Relaxed structures from a DFT study of AlMe3 adsorbed on aminated monoclinic HfO2(001), with 3.8 bridging NH2 and 3.8 bridging OH per nm²

They can include metastable forms and reference structures, such as a clean host or a free molecule. Learned potentials proposed many of the starting structures, and made any amorphous part.

A slab (AlC3H33Hf32N8O64), relaxed in r2SCAN+rVV10 with the first 40 atoms held:
141
Lattice="10.179 0 0 0 10.3684 0 0 0 33" pbc="T T F"
H 4.284 1.05 5.001
H 9.373 1.047 5
H 4.287 6.232 5
H 9.374 6.232 5.001
H 3.098 2.048 5.49
H 8.188 2.046 5.488
H 3.101 7.231 5.486
H 8.187 7.23 5.488
N 3.767 1.36 5.815
N 8.857 1.359 5.814
N 3.769 6.543 5.813
N 8.856 6.543 5.814
O 4.429 3.962 6.258
O 9.518 3.962 6.258
O 4.428 9.146 6.258
O 9.518 9.146 6.258
H 0.518 0.019 6.366
H 5.608 0.019 6.365
H 0.519 5.203 6.365
H 5.607 5.203 6.369
O 1.145 0.739 6.639
O 6.234 0.739 6.64
O 1.146 5.925 6.638
O 6.234 5.923 6.642
Hf 2.993 4.974 7.156
Hf 8.082 4.974 7.157
Hf 2.992 10.159 7.157
Hf 8.082 10.158 7.157
Hf 5.071 2.413 7.383
Hf 10.161 2.412 7.382
Hf 5.071 7.597 7.383
Hf 10.16 7.596 7.383
O 1.775 3.385 7.637
O 6.864 3.384 7.637
O 1.775 8.568 7.637
O 6.864 8.569 7.637
O 3.574 1.24 8.471
O 8.664 1.239 8.471
O 3.574 6.424 8.47
O 8.663 6.423 8.471
O 4.039 3.897 8.77
O 9.128 3.896 8.772
O 4.039 9.084 8.774
O 9.13 9.082 8.773
O 0.783 1.691 9.33
O 5.868 1.693 9.333
O 0.78 6.876 9.328
O 5.871 6.878 9.33
Hf 2.467 2.774 9.657
Hf 7.554 2.775 9.656
Hf 2.463 7.963 9.656
Hf 7.554 7.962 9.657
Hf 4.697 0.223 10.116
Hf 9.791 0.221 10.111
Hf 4.699 5.404 10.106
Hf 9.785 5.406 10.107
O 1.32 4.297 10.362
O 6.413 4.301 10.365
O 1.326 9.492 10.368
O 6.412 9.492 10.361
O 8.219 1.333 11.047
O 3.129 6.515 11.037
O 8.216 6.516 11.045
O 3.12 1.333 11.069
O 3.627 3.831 11.321
O 8.713 3.837 11.329
O 3.625 9.025 11.327
O 8.716 9.023 11.325
O 0.338 0.865 12.024
O 5.421 0.861 12.026
O 0.339 6.045 12.005
O 5.424 6.043 12.014
Hf 7.143 4.944 12.269
Hf 2.062 4.954 12.251
Hf 2.06 10.137 12.278
Hf 7.149 10.133 12.266
Hf 4.28 2.398 12.736
Hf 9.367 2.399 12.72
Hf 4.301 7.594 12.71
Hf 9.38 7.581 12.714
O 0.886 3.47 13.034
O 5.975 3.457 13.03
O 0.918 8.625 13.001
O 6.005 8.633 13.008
O 7.794 1.275 13.61
O 2.721 6.47 13.59
O 7.8 6.457 13.605
O 2.684 1.28 13.677
O 8.272 3.936 13.897
O 3.179 3.951 13.868
O 8.288 9.123 13.894
O 3.215 9.151 13.897
O 4.968 7.017 14.744
O 10.058 6.988 14.726
O 4.934 1.832 14.776
O 10.041 1.828 14.758
Hf 1.654 2.793 14.963
Hf 6.764 2.759 14.996
Hf 1.691 7.919 14.954
Hf 6.782 7.938 14.977
Hf 8.832 0.213 15.226
Hf 3.766 5.401 15.197
Hf 8.844 5.393 15.224
Hf 3.748 0.207 15.27
O 0.511 9.593 15.61
O 5.609 9.646 15.63
O 0.543 4.466 15.672
O 5.631 4.468 15.673
H 1.168 5.182 15.983
H 6.251 5.183 15.981
H 1.091 10.277 16.017
H 6.223 10.359 15.959
O 7.386 1.221 16.128
O 2.319 6.383 16.112
O 7.415 6.411 16.131
O 2.21 1.213 16.231
N 3.033 3.798 16.481
N 2.989 8.964 16.517
N 8.079 3.815 16.552
N 8.051 9.017 16.555
H 3.765 3.155 16.764
H 3.698 8.289 16.781
H 8.745 3.123 16.879
H 8.72 8.34 16.904
H 2.551 4.067 17.331
H 7.57 4.123 17.374
H 2.467 9.167 17.366
H 7.531 9.344 17.362
H 4.838 1.181 17.61
Al 2.182 1.242 18.122
H 0.584 3.364 18.141
H 10.109 0.044 18.452
C 4.151 1.049 18.466
H 1.066 9.085 18.547
C 0.957 10.155 18.749
C 1.281 2.873 18.833
H 4.412 0.073 18.891
H 4.496 1.799 19.187
H 1.953 3.657 19.201
H 0.676 2.574 19.696
H 0.962 10.249 19.843

A slab (AlC3H33Hf32N8O64), relaxed in r2SCAN+rVV10 with the first 40 atoms held:
141
Lattice="10.179 0 0 0 10.3684 0 0 0 33" pbc="T T F"
H 4.284 1.05 5.001
H 9.373 1.047 5
H 4.287 6.232 5
H 9.374 6.232 5.001
H 3.098 2.048 5.49
H 8.188 2.046 5.488
H 3.101 7.231 5.486
H 8.187 7.23 5.488
N 3.767 1.36 5.815
N 8.857 1.359 5.814
N 3.769 6.543 5.813
N 8.856 6.543 5.814
O 4.429 3.962 6.258
O 9.518 3.962 6.258
O 4.428 9.146 6.258
O 9.518 9.146 6.258
H 0.518 0.019 6.366
H 5.608 0.019 6.365
H 0.519 5.203 6.365
H 5.607 5.203 6.369
O 1.145 0.739 6.639
O 6.234 0.739 6.64
O 1.146 5.925 6.638
O 6.234 5.923 6.642
Hf 2.993 4.974 7.156
Hf 8.082 4.974 7.157
Hf 2.992 10.159 7.157
Hf 8.082 10.158 7.157
Hf 5.071 2.413 7.383
Hf 10.161 2.412 7.382
Hf 5.071 7.597 7.383
Hf 10.16 7.596 7.383
O 1.775 3.385 7.637
O 6.864 3.384 7.637
O 1.775 8.568 7.637
O 6.864 8.569 7.637
O 3.574 1.24 8.471
O 8.664 1.239 8.471
O 3.574 6.424 8.47
O 8.663 6.423 8.471
O 4.038 3.897 8.772
O 9.129 3.896 8.771
O 4.04 9.083 8.773
O 9.128 9.083 8.774
O 0.779 1.693 9.332
O 5.872 1.692 9.331
O 0.781 6.877 9.329
O 5.87 6.877 9.329
Hf 2.464 2.775 9.655
Hf 7.556 2.774 9.657
Hf 2.464 7.962 9.656
Hf 7.552 7.963 9.657
Hf 4.701 0.221 10.111
Hf 9.786 0.223 10.115
Hf 4.695 5.407 10.106
Hf 9.789 5.404 10.106
O 1.323 4.301 10.365
O 6.41 4.298 10.361
O 1.322 9.492 10.361
O 6.416 9.493 10.368
O 3.129 1.333 11.047
O 3.126 6.516 11.045
O 8.219 6.515 11.038
O 8.21 1.332 11.069
O 3.623 3.837 11.328
O 8.716 3.83 11.321
O 3.627 9.023 11.325
O 8.715 9.025 11.327
O 0.332 0.861 12.026
O 5.427 0.865 12.025
O 0.335 6.044 12.014
O 5.428 6.045 12.006
Hf 2.054 4.944 12.268
Hf 7.151 4.954 12.251
Hf 2.06 10.133 12.266
Hf 7.149 10.137 12.278
Hf 4.277 2.399 12.72
Hf 9.37 2.398 12.736
Hf 4.29 7.581 12.714
Hf 9.39 7.594 12.711
O 0.885 3.457 13.03
O 5.976 3.47 13.033
O 0.916 8.634 13.009
O 6.008 8.624 13
O 2.704 1.275 13.61
O 2.711 6.457 13.606
O 7.811 6.47 13.59
O 7.774 1.28 13.678
O 3.182 3.936 13.897
O 8.268 3.95 13.868
O 3.198 9.123 13.894
O 8.305 9.151 13.898
O 4.969 6.987 14.727
O 10.058 7.016 14.743
O 4.951 1.827 14.758
O 10.024 1.831 14.776
Hf 1.675 2.759 14.996
Hf 6.743 2.793 14.962
Hf 1.693 7.938 14.978
Hf 6.781 7.919 14.954
Hf 3.743 0.213 15.226
Hf 3.754 5.393 15.224
Hf 8.856 5.401 15.197
Hf 8.838 0.207 15.271
O 0.52 9.645 15.63
O 5.601 9.592 15.61
O 0.542 4.468 15.673
O 5.632 4.465 15.671
H 1.162 5.182 15.982
H 6.257 5.181 15.983
H 6.181 10.277 16.015
H 1.133 10.358 15.959
O 2.297 1.221 16.128
O 2.326 6.411 16.131
O 7.409 6.383 16.112
O 7.297 1.212 16.231
N 8.122 3.798 16.482
N 8.079 8.963 16.517
N 2.99 3.816 16.553
N 2.962 9.017 16.555
H 8.854 3.156 16.769
H 8.789 8.287 16.779
H 3.655 3.124 16.881
H 3.631 8.34 16.903
H 7.637 4.069 17.329
H 2.48 4.125 17.373
H 7.558 9.164 17.366
H 2.444 9.345 17.363
H 9.926 1.174 17.595
Al 7.271 1.242 18.12
H 5.669 3.36 18.14
H 5.023 0.044 18.454
C 9.242 1.058 18.456
H 6.155 9.083 18.544
C 6.05 10.153 18.749
C 6.365 2.871 18.832
H 9.508 0.092 18.898
H 9.591 1.823 19.16
H 7.035 3.657 19.201
H 5.76 2.57 19.695
H 6.057 10.244 19.843

A slab (AlC3H33Hf32N8O64), relaxed in r2SCAN+rVV10 with the first 40 atoms held:
141
Lattice="10.179 0 0 0 10.3684 0 0 0 33" pbc="T T F"
H 4.284 1.05 5.001
H 9.373 1.047 5
H 4.287 6.232 5
H 9.374 6.232 5.001
H 3.098 2.048 5.49
H 8.188 2.046 5.488
H 3.101 7.231 5.486
H 8.187 7.23 5.488
N 3.767 1.36 5.815
N 8.857 1.359 5.814
N 3.769 6.543 5.813
N 8.856 6.543 5.814
O 4.429 3.962 6.258
O 9.518 3.962 6.258
O 4.428 9.146 6.258
O 9.518 9.146 6.258
H 0.518 0.019 6.366
H 5.608 0.019 6.365
H 0.519 5.203 6.365
H 5.607 5.203 6.369
O 1.145 0.739 6.639
O 6.234 0.739 6.64
O 1.146 5.925 6.638
O 6.234 5.923 6.642
Hf 2.993 4.974 7.156
Hf 8.082 4.974 7.157
Hf 2.992 10.159 7.157
Hf 8.082 10.158 7.157
Hf 5.071 2.413 7.383
Hf 10.161 2.412 7.382
Hf 5.071 7.597 7.383
Hf 10.16 7.596 7.383
O 1.775 3.385 7.637
O 6.864 3.384 7.637
O 1.775 8.568 7.637
O 6.864 8.569 7.637
O 3.574 1.24 8.471
O 8.664 1.239 8.471
O 3.574 6.424 8.47
O 8.663 6.423 8.471
O 4.039 3.9 8.774
O 9.13 3.897 8.773
O 4.039 9.081 8.771
O 9.127 9.08 8.773
O 0.781 1.692 9.328
O 5.871 1.693 9.33
O 0.782 6.875 9.33
O 5.867 6.878 9.334
Hf 2.463 2.779 9.656
Hf 7.554 2.778 9.656
Hf 2.466 7.958 9.656
Hf 7.553 7.959 9.656
Hf 4.699 0.22 10.106
Hf 9.785 0.222 10.107
Hf 4.696 5.407 10.115
Hf 9.79 5.405 10.111
O 1.326 4.308 10.368
O 6.411 4.308 10.361
O 1.32 9.482 10.362
O 6.412 9.485 10.365
O 3.129 1.331 11.038
O 8.215 1.332 11.045
O 8.218 6.518 11.047
O 3.12 6.517 11.069
O 3.625 3.841 11.327
O 8.716 3.839 11.325
O 3.627 9.015 11.321
O 8.712 9.022 11.329
O 0.338 0.861 12.006
O 5.424 0.86 12.015
O 0.337 6.049 12.025
O 5.421 6.045 12.026
Hf 7.149 4.949 12.266
Hf 2.059 4.953 12.278
Hf 2.061 10.138 12.251
Hf 7.142 10.129 12.269
Hf 4.3 2.41 12.711
Hf 9.379 2.397 12.714
Hf 4.279 7.582 12.736
Hf 9.366 7.583 12.719
O 0.918 3.44 13
O 6.004 3.45 13.009
O 5.974 8.641 13.03
O 0.886 8.654 13.033
O 2.72 1.286 13.59
O 7.799 1.273 13.606
O 7.792 6.46 13.61
O 2.684 6.465 13.677
O 8.287 3.94 13.894
O 3.214 3.967 13.898
O 3.178 9.135 13.868
O 8.271 9.12 13.897
O 4.968 1.832 14.744
O 10.057 1.804 14.727
O 4.933 7.016 14.776
O 10.04 7.012 14.758
Hf 1.69 2.735 14.954
Hf 6.781 2.754 14.978
Hf 6.763 7.944 14.996
Hf 1.653 7.977 14.962
Hf 3.765 0.217 15.198
Hf 8.842 0.209 15.224
Hf 8.831 5.398 15.226
Hf 3.746 5.391 15.27
O 0.51 4.408 15.607
O 5.608 4.462 15.632
O 0.542 9.651 15.669
O 5.63 9.652 15.673
H 1.09 5.092 16.014
H 6.221 5.175 15.959
H 1.167 10.366 15.982
H 6.25 10.367 15.982
O 2.318 1.2 16.113
O 7.414 1.227 16.131
O 7.385 6.405 16.128
O 2.207 6.396 16.23
N 2.988 3.78 16.518
N 3.031 8.983 16.482
N 8.05 3.833 16.555
N 8.078 9 16.552
H 3.697 3.105 16.782
H 3.761 8.34 16.77
H 8.72 3.156 16.904
H 8.742 8.308 16.881
H 2.545 9.253 17.329
H 2.466 3.983 17.367
H 7.531 4.161 17.362
H 7.568 9.31 17.373
H 4.819 6.35 17.614
Al 2.164 6.432 18.119
H 0.56 8.551 18.113
H 10.093 5.227 18.437
H 1.052 3.903 18.538
C 4.131 6.251 18.474
C 0.94 4.972 18.741
C 1.245 8.06 18.816
H 4.389 5.289 18.932
H 4.479 7.024 19.169
H 1.91 8.845 19.195
H 0.627 7.759 19.669
H 0.939 5.066 19.834

A slab (AlC3H33Hf32N8O64), relaxed in r2SCAN+rVV10 with the first 40 atoms held:
141
Lattice="10.179 0 0 0 10.3684 0 0 0 33" pbc="T T F"
H 4.284 1.05 5.001
H 9.373 1.047 5
H 4.287 6.232 5
H 9.374 6.232 5.001
H 3.098 2.048 5.49
H 8.188 2.046 5.488
H 3.101 7.231 5.486
H 8.187 7.23 5.488
N 3.767 1.36 5.815
N 8.857 1.359 5.814
N 3.769 6.543 5.813
N 8.856 6.543 5.814
O 4.429 3.962 6.258
O 9.518 3.962 6.258
O 4.428 9.146 6.258
O 9.518 9.146 6.258
H 0.518 0.019 6.366
H 5.608 0.019 6.365
H 0.519 5.203 6.365
H 5.607 5.203 6.369
O 1.145 0.739 6.639
O 6.234 0.739 6.64
O 1.146 5.925 6.638
O 6.234 5.923 6.642
Hf 2.993 4.974 7.156
Hf 8.082 4.974 7.157
Hf 2.992 10.159 7.157
Hf 8.082 10.158 7.157
Hf 5.071 2.413 7.383
Hf 10.161 2.412 7.382
Hf 5.071 7.597 7.383
Hf 10.16 7.596 7.383
O 1.775 3.385 7.637
O 6.864 3.384 7.637
O 1.775 8.568 7.637
O 6.864 8.569 7.637
O 3.574 1.24 8.471
O 8.664 1.239 8.471
O 3.574 6.424 8.47
O 8.663 6.423 8.471
O 4.038 3.897 8.772
O 9.129 3.896 8.77
O 4.04 9.083 8.773
O 9.128 9.083 8.774
O 0.779 1.693 9.332
O 5.872 1.692 9.331
O 0.781 6.876 9.329
O 5.87 6.877 9.329
Hf 2.464 2.775 9.655
Hf 7.556 2.774 9.657
Hf 2.464 7.962 9.656
Hf 7.552 7.963 9.657
Hf 4.701 0.221 10.111
Hf 9.786 0.223 10.115
Hf 4.695 5.407 10.106
Hf 9.789 5.404 10.106
O 1.323 4.301 10.365
O 6.41 4.298 10.361
O 1.322 9.492 10.361
O 6.416 9.493 10.368
O 3.129 1.333 11.047
O 3.126 6.516 11.045
O 8.219 6.515 11.038
O 8.21 1.332 11.069
O 3.623 3.837 11.328
O 8.716 3.83 11.321
O 3.627 9.023 11.325
O 8.714 9.025 11.327
O 0.332 0.861 12.026
O 5.427 0.865 12.025
O 0.335 6.043 12.014
O 5.428 6.045 12.006
Hf 2.053 4.944 12.268
Hf 7.151 4.954 12.25
Hf 2.06 10.133 12.265
Hf 7.149 10.137 12.278
Hf 4.277 2.399 12.719
Hf 9.37 2.398 12.736
Hf 4.29 7.581 12.714
Hf 9.39 7.594 12.711
O 0.885 3.457 13.03
O 5.976 3.47 13.033
O 0.915 8.633 13.008
O 6.008 8.624 13
O 2.704 1.275 13.61
O 2.71 6.457 13.605
O 7.811 6.47 13.59
O 7.774 1.28 13.678
O 3.182 3.936 13.897
O 8.268 3.951 13.867
O 3.198 9.123 13.893
O 8.305 9.151 13.898
O 4.969 6.987 14.727
O 10.058 7.016 14.743
O 4.951 1.828 14.757
O 10.024 1.832 14.776
Hf 1.675 2.759 14.996
Hf 6.743 2.793 14.962
Hf 1.692 7.938 14.977
Hf 6.78 7.918 14.954
Hf 3.742 0.213 15.225
Hf 3.754 5.393 15.224
Hf 8.856 5.4 15.197
Hf 8.837 0.207 15.272
O 0.52 9.645 15.63
O 5.6 9.592 15.608
O 0.542 4.468 15.673
O 5.632 4.465 15.672
H 1.161 5.182 15.982
H 6.257 5.181 15.984
H 6.18 10.276 16.015
H 1.133 10.359 15.959
O 2.297 1.221 16.128
O 2.326 6.411 16.131
O 7.408 6.383 16.112
O 7.296 1.212 16.231
N 8.122 3.798 16.481
N 8.078 8.963 16.517
N 2.99 3.816 16.552
N 2.962 9.017 16.555
H 8.854 3.155 16.767
H 8.788 8.288 16.779
H 3.655 3.124 16.881
H 3.63 8.34 16.904
H 7.638 4.068 17.329
H 2.48 4.124 17.373
H 7.557 9.164 17.367
H 2.442 9.345 17.362
H 9.925 1.163 17.591
Al 7.271 1.242 18.12
H 5.673 3.363 18.145
H 5.018 0.051 18.448
C 9.242 1.052 18.453
H 6.145 9.086 18.538
C 6.043 10.155 18.746
C 6.371 2.872 18.836
H 9.504 0.085 18.896
H 9.595 1.817 19.155
H 7.043 3.657 19.202
H 5.768 2.573 19.7
H 6.048 10.245 19.84
